Relaxed structures from a DFT study of CHCHC(CHC)CHC adsorbed on Co(0001)

They can include metastable forms and reference structures, such as a clean host or a free molecule. Learned potentials proposed many of the starting structures, and made any amorphous part.

A slab (C7Co64H4, net moment 100.1 μB), relaxed in rev-vdW-DF2 with the first 32 atoms held:
75
Lattice="9.913 0 0 -4.9565 8.5849 0 0 0 22.5" pbc="T T F"
Co 0 1.431 6
Co 2.478 1.431 6
Co 4.957 1.431 6
Co 7.435 1.431 6
Co -1.239 3.577 6
Co 1.239 3.577 6
Co 3.717 3.577 6
Co 6.196 3.577 6
Co -2.478 5.723 6
Co 0 5.723 6
Co 2.478 5.723 6
Co 4.957 5.723 6
Co -3.717 7.87 6
Co -1.239 7.87 6
Co 1.239 7.87 6
Co 3.717 7.87 6
Co 1.239 0.715 8.001
Co 3.717 0.715 8.001
Co 6.196 0.715 8.001
Co 8.674 0.715 8.001
Co 0 2.862 8.001
Co 2.478 2.862 8.001
Co 4.957 2.862 8.001
Co 7.435 2.862 8.001
Co -1.239 5.008 8.001
Co 1.239 5.008 8.001
Co 3.717 5.008 8.001
Co 6.196 5.008 8.001
Co -2.478 7.154 8.001
Co 0 7.154 8.001
Co 2.478 7.154 8.001
Co 4.957 7.154 8.001
Co -0.009 1.423 10.015
Co 2.477 1.426 10.027
Co 4.958 1.425 10.027
Co 7.435 1.42 10.032
Co -1.238 3.585 10.029
Co 1.248 3.582 10.038
Co 3.723 3.591 10.043
Co 6.194 3.558 10.002
Co -2.463 5.71 10.034
Co 2.485 5.723 10.048
Co 4.954 5.731 10.032
Co -3.727 7.864 10.024
Co -1.222 7.862 10.022
Co 1.237 7.857 10.041
Co 3.721 7.866 10.038
Co 0.001 5.728 10.054
Co 0.011 2.833 11.946
Co 7.443 2.832 11.943
Co 6.232 4.931 11.938
Co -2.426 7.165 11.949
Co 3.74 0.723 11.952
Co 6.194 0.699 11.972
Co 8.66 0.724 11.976
Co 1.233 0.787 12.009
Co 4.957 2.833 11.953
Co 2.495 2.867 11.966
Co 1.266 4.991 12.019
Co 2.487 7.181 11.966
Co -1.211 4.951 12.054
Co 3.717 4.995 12.078
Co 0.021 7.164 12.076
Co 4.942 7.169 12.132
C 5.016 5.665 13.242
C -3.684 7.987 13.201
C -0.054 5.811 13.478
H 0.889 5.387 13.933
C -2.63 7.409 13.948
C 6.134 5.173 13.965
C -2.537 5.963 13.98
C -1.236 5.31 14.112
H -1.877 7.997 14.482
H 6.103 4.249 14.553
H -1.171 4.438 14.776

A slab (C7Co64H4, net moment 100.4 μB), relaxed in rev-vdW-DF2 with the first 32 atoms held:
75
Lattice="9.913 0 0 -4.9565 8.5849 0 0 0 22.5" pbc="T T F"
Co 0 1.431 6
Co 2.478 1.431 6
Co 4.957 1.431 6
Co 7.435 1.431 6
Co -1.239 3.577 6
Co 1.239 3.577 6
Co 3.717 3.577 6
Co 6.196 3.577 6
Co -2.478 5.723 6
Co 0 5.723 6
Co 2.478 5.723 6
Co 4.957 5.723 6
Co -3.717 7.87 6
Co -1.239 7.87 6
Co 1.239 7.87 6
Co 3.717 7.87 6
Co 1.239 0.715 8.001
Co 3.717 0.715 8.001
Co 6.196 0.715 8.001
Co 8.674 0.715 8.001
Co 0 2.862 8.001
Co 2.478 2.862 8.001
Co 4.957 2.862 8.001
Co 7.435 2.862 8.001
Co -1.239 5.008 8.001
Co 1.239 5.008 8.001
Co 3.717 5.008 8.001
Co 6.196 5.008 8.001
Co -2.478 7.154 8.001
Co 0 7.154 8.001
Co 2.478 7.154 8.001
Co 4.957 7.154 8.001
Co 0.002 1.425 10.023
Co 2.48 1.415 10.024
Co 4.956 1.424 10.027
Co 7.43 1.436 10.031
Co -1.235 3.596 10.049
Co 1.237 3.562 9.995
Co 3.723 3.571 10.005
Co 6.2 3.595 10.047
Co -0.01 5.735 10.032
Co 2.482 5.73 10.022
Co 4.967 5.724 10.037
Co -3.705 7.856 10.037
Co 1.226 7.859 10.042
Co 3.731 7.859 10.026
Co -2.479 5.724 10.054
Co -1.227 7.854 10.055
Co 8.706 0.732 11.945
Co 0.001 2.835 11.95
Co 2.48 2.821 11.927
Co 4.961 2.847 11.942
Co 1.265 4.935 11.922
Co 1.24 0.694 11.967
Co 3.693 0.714 11.965
Co 6.201 0.765 11.986
Co 7.441 2.893 11.97
Co 3.693 4.947 11.963
Co -2.468 7.165 11.987
Co 2.524 7.208 11.984
Co -1.255 4.994 12.099
Co 6.217 5.002 12.121
Co 4.971 7.168 12.055
Co -0.001 7.167 12.205
C 0.076 5.619 13.259
C 4.861 5.71 13.25
C 1.252 7.962 13.42
H 6.058 0.428 13.84
C 1.201 5.075 13.947
C 3.778 5.184 14.021
C 2.46 5.839 13.96
C 2.364 7.281 13.998
H 1.154 4.135 14.508
H 3.897 4.282 14.633
H 3.125 7.822 14.571

A slab (C7Co64H4, net moment 100.5 μB), relaxed in rev-vdW-DF2 with the first 32 atoms held:
75
Lattice="9.913 0 0 -4.9565 8.5849 0 0 0 22.5" pbc="T T F"
Co 0 1.431 6
Co 2.478 1.431 6
Co 4.957 1.431 6
Co 7.435 1.431 6
Co -1.239 3.577 6
Co 1.239 3.577 6
Co 3.717 3.577 6
Co 6.196 3.577 6
Co -2.478 5.723 6
Co 0 5.723 6
Co 2.478 5.723 6
Co 4.957 5.723 6
Co -3.717 7.87 6
Co -1.239 7.87 6
Co 1.239 7.87 6
Co 3.717 7.87 6
Co 1.239 0.715 8.001
Co 3.717 0.715 8.001
Co 6.196 0.715 8.001
Co 8.674 0.715 8.001
Co 0 2.862 8.001
Co 2.478 2.862 8.001
Co 4.957 2.862 8.001
Co 7.435 2.862 8.001
Co -1.239 5.008 8.001
Co 1.239 5.008 8.001
Co 3.717 5.008 8.001
Co 6.196 5.008 8.001
Co -2.478 7.154 8.001
Co 0 7.154 8.001
Co 2.478 7.154 8.001
Co 4.957 7.154 8.001
Co 0.011 1.435 10.041
Co 2.482 1.423 10.04
Co 4.952 1.429 10.028
Co 7.448 1.431 10.002
Co 3.722 3.585 10.018
Co 6.197 3.572 10.021
Co -2.46 5.709 10.007
Co 0.001 5.708 10.037
Co 2.473 5.724 10.015
Co 4.961 5.725 10.023
Co -3.719 7.883 10.039
Co -1.238 7.877 10.031
Co 1.246 7.878 10.018
Co 3.72 7.876 10.027
Co -1.231 3.576 10.05
Co 1.241 3.584 10.059
Co 7.409 2.835 11.949
Co 6.165 4.985 11.945
Co -2.541 7.091 11.949
Co 2.489 7.138 11.948
Co 8.676 0.71 11.958
Co 6.211 0.759 12.014
Co 0.011 2.839 12.022
Co 2.515 2.861 11.955
Co 4.948 2.875 11.971
Co -1.274 4.959 12.042
Co 3.699 5.008 11.96
Co 0.052 7.137 11.955
Co 4.922 7.148 11.96
Co 1.259 0.71 12.086
Co 1.247 4.979 12.077
Co 3.718 0.733 12.185
C 5.082 0.022 13.251
C -2.502 8.495 13.291
C 0.044 4.369 13.483
H 0.135 3.335 13.936
C -1.064 6.589 13.994
C -2.368 7.271 13.99
C 0.146 7.388 13.964
C -0.981 5.138 14.117
H 1.029 7.016 14.494
H -3.185 6.825 14.569
H -1.71 4.642 14.77
